Relaxed structures: Al0.0625Ga0.9375As0.5625Sb0.4375/In0.25Ga0.75As0.75Sb0.25 on InP(001)

Each layer is strained to the substrate's lattice, and an alloy is one quasirandom cell.

A superlattice of the two layers (Al2As32Ga42In4Sb16), relaxed in r2SCAN:
96
Lattice="8.3226 0 0 0 8.3226 0 0 0 35.0552" pbc="T T T"
Ga 4.273 4.149 0.643
Ga 4.171 0.021 0.67
Ga 8.183 4.175 0.853
Al 0.004 8.313 0.883
As 2.143 0.014 2.151
As 6.189 0.006 2.151
Sb 2.124 4.159 2.181
As 6.168 4.155 2.242
Ga 6.201 2.041 3.608
Ga 6.133 6.278 3.561
Ga 2.199 6.357 3.608
Ga 2.112 1.979 3.659
As 4.167 2.033 5.046
As 8.311 2.014 4.996
Sb 8.318 6.284 5.046
As 4.175 6.302 5.055
Ga 4.161 4.163 6.328
Ga 0.002 4.029 6.406
Ga 4.172 0.015 6.514
Ga 8.313 0.108 6.585
As 2.106 0.046 7.945
As 6.215 0.049 7.935
Sb 2.11 4.132 7.941
Sb 6.214 4.131 7.94
Ga 6.242 6.366 9.346
Ga 2.077 6.351 9.369
Ga 2.188 1.989 9.48
Ga 6.138 1.972 9.463
As 4.175 2.014 10.949
Sb 8.311 2.022 10.948
Sb 4.173 6.287 10.94
Sb 8.306 6.313 10.946
Ga 4.232 4.045 12.348
Ga 8.221 4.163 12.431
Ga 4.165 0.096 12.506
Al 8.32 0.012 12.639
As 6.202 4.123 13.844
As 6.204 0.033 13.943
Sb 2.092 4.137 13.886
As 2.117 0.047 13.951
Ga 6.137 6.209 15.22
Ga 6.237 2.108 15.34
Ga 2.195 6.334 15.33
Ga 2.074 2.014 15.45
As 4.201 6.232 16.735
Sb 8.293 6.248 16.742
As 4.19 2.092 16.758
As 8.283 2.074 16.806
Ga 4.271 8.319 18.081
Ga 4.159 4.163 18.153
Ga 8.193 0.073 18.256
Ga 0 4.088 18.252
As 2.113 4.154 19.608
As 6.204 4.156 19.57
Sb 2.143 8.315 19.608
As 6.156 0 19.653
Ga 6.123 2.12 20.98
Ga 6.15 6.194 21.01
Ga 2.201 2.17 21.067
Ga 2.174 6.139 21.102
Sb 8.295 2.052 22.452
As 4.191 2.197 22.498
As 4.191 6.097 22.536
Sb 8.292 6.281 22.549
In 4.237 0.01 23.958
Ga 8.212 0.053 24.108
Ga 4.189 4.112 24.068
In 0.004 4.119 24.253
Sb 2.012 0.075 25.609
As 6.285 0.097 25.614
As 2.227 4.062 25.631
As 6.116 4.065 25.621
Ga 6.225 2.1 27.094
In 6.233 6.23 27.094
Ga 2.108 2.154 27.184
In 2.099 6.149 27.205
As 4.194 2.092 28.549
As 8.298 2.134 28.544
As 4.202 6.227 28.723
As 8.291 6.198 28.719
Ga 4.234 0.039 29.948
Ga 8.245 0.039 29.957
Ga 4.195 4.121 30.024
Ga 8.297 4.126 30.082
Sb 2.098 0.022 31.449
As 6.218 0.023 31.387
As 2.121 4.137 31.424
As 6.211 4.137 31.457
Ga 6.172 2.059 32.816
Ga 6.156 6.26 32.787
Ga 2.172 2.188 32.926
Ga 2.185 6.133 32.892
As 4.208 2.088 34.31
As 4.205 6.239 34.315
Sb 8.296 6.235 34.328
Sb 8.296 2.091 34.367
